Relaxed surfaces of KNi3In4 (R-3m)

Miller indices refer to the conventional cell with roughly a = 5.1 Å, c = 50.3 Å. A slab's termination, or an adsorbate's site, needn't be the most stable one. Unless it was free, the lattice is the bulk crystal's, which may come from another functional.

A (0001) slab (8 In, 2 K and 6 Ni atoms), relaxed in r2SCAN+rVV10:
16
Lattice="5.2007 0 0 -2.6003 4.5039 0 0 0 28.0787" pbc="T T F"
K 0 0 7.73
In 2.6 1.501 9.715
In 0 3.003 9.714
In 0 0 11.862
Ni 2.6 0 11.898
Ni -1.3 2.252 11.898
Ni 1.3 2.252 11.898
In 2.6 1.501 14.039
In 0 3.003 14.039
In 0 0 16.216
Ni 2.6 0 16.181
Ni -1.3 2.252 16.181
Ni 1.3 2.252 16.181
In 2.6 1.501 18.364
In 0 3.003 18.364
K 0 0 20.348
